Relaxed structures: Fm-3m HoS(100) on Fm-3m Cu(100)

2 cells of HoS(100) on 5 of Cu(100), with [010] along [01-3]; the film is strained by +3.4% and +3.4% in the plane and −0.8% along its normal. The learned potential PET-MAD placed the film on the substrate, for up to three pairs of terminations. DFT then relaxed up to 6 Å on each side of the interface, with the rest of the substrate held and the rest of the film rigid, and the same atoms of each slab alone.

The interface (35 Cu, 10 Ho and 10 S atoms), relaxed in r2SCAN+rVV10:
55
Lattice="2.5239 5.0479 0 -5.0479 2.5239 0 0 0 38.4" pbc="T T F"
Cu -2.524 2.523 7.098
Cu 0 2.523 7.098
Cu -2.524 5.047 7.098
Cu 0 5.047 7.098
Cu -2.524 7.57 7.098
Cu -1.263 1.261 8.816
Cu -3.787 3.784 8.816
Cu -1.263 3.784 8.816
Cu 1.261 3.784 8.816
Cu -1.263 6.308 8.816
Cu 0.001 0.001 10.594
Cu -2.523 2.525 10.594
Cu 0.001 2.525 10.594
Cu -2.523 5.049 10.594
Cu 0.001 5.049 10.594
Cu -1.262 1.262 12.348
Cu -3.786 3.786 12.348
Cu -1.262 3.786 12.348
Cu 1.262 3.786 12.348
Cu -1.262 6.31 12.348
Cu -5.042 2.529 14.147
Cu -2.527 2.53 14.126
Cu -0.004 2.526 14.13
Cu -2.514 5.048 14.125
Cu -0.004 5.038 14.132
Cu -1.288 1.294 15.882
Cu -3.743 3.81 15.914
Cu 1.254 3.755 15.886
Cu -1.242 6.288 15.912
Cu -1.281 3.788 15.96
Cu -0.005 0.013 17.474
Cu 0.039 5.023 17.648
Cu -0.017 2.501 17.67
Cu -2.55 2.538 17.775
Cu -2.499 5.088 17.794
Ho -4.741 2.783 20.077
Ho -0.951 3.971 20.126
S -2.243 1.486 20.267
S -3.446 5.272 20.265
S -4.737 2.754 22.897
S -0.939 4.013 22.909
Ho -2.209 1.497 22.951
Ho -3.465 5.27 22.951
S -2.208 1.49 25.649
Ho -4.731 2.752 25.649
Ho -0.946 4.014 25.649
S -3.469 5.276 25.649
Ho -2.204 1.492 28.414
S -4.73 2.756 28.358
S -0.944 4.018 28.358
Ho -3.466 5.278 28.414
Ho -4.728 2.754 30.972
Ho -0.942 4.016 30.972
S -2.205 1.494 31.25
S -3.467 5.28 31.25

The strained slab of Fm-3m HoS(100) alone (10 Ho and 10 S atoms), relaxed in r2SCAN+rVV10:
20
Lattice="2.5239 5.0479 0 -5.0479 2.5239 0 0 0 25.6" pbc="T T F"
S -2.193 1.496 7.236
S -3.455 5.282 7.236
Ho -4.717 2.758 7.568
Ho -0.931 4.019 7.568
Ho -2.193 1.496 10.046
Ho -3.455 5.281 10.046
S -4.718 2.757 10.148
S -0.931 4.02 10.148
S -2.194 1.495 12.799
Ho -4.718 2.757 12.799
Ho -0.932 4.019 12.799
S -3.456 5.281 12.799
S -4.716 2.761 15.507
S -0.93 4.023 15.507
Ho -2.191 1.497 15.563
Ho -3.453 5.283 15.563
Ho -4.715 2.759 18.122
Ho -0.929 4.021 18.122
S -2.191 1.499 18.399
S -3.453 5.285 18.399
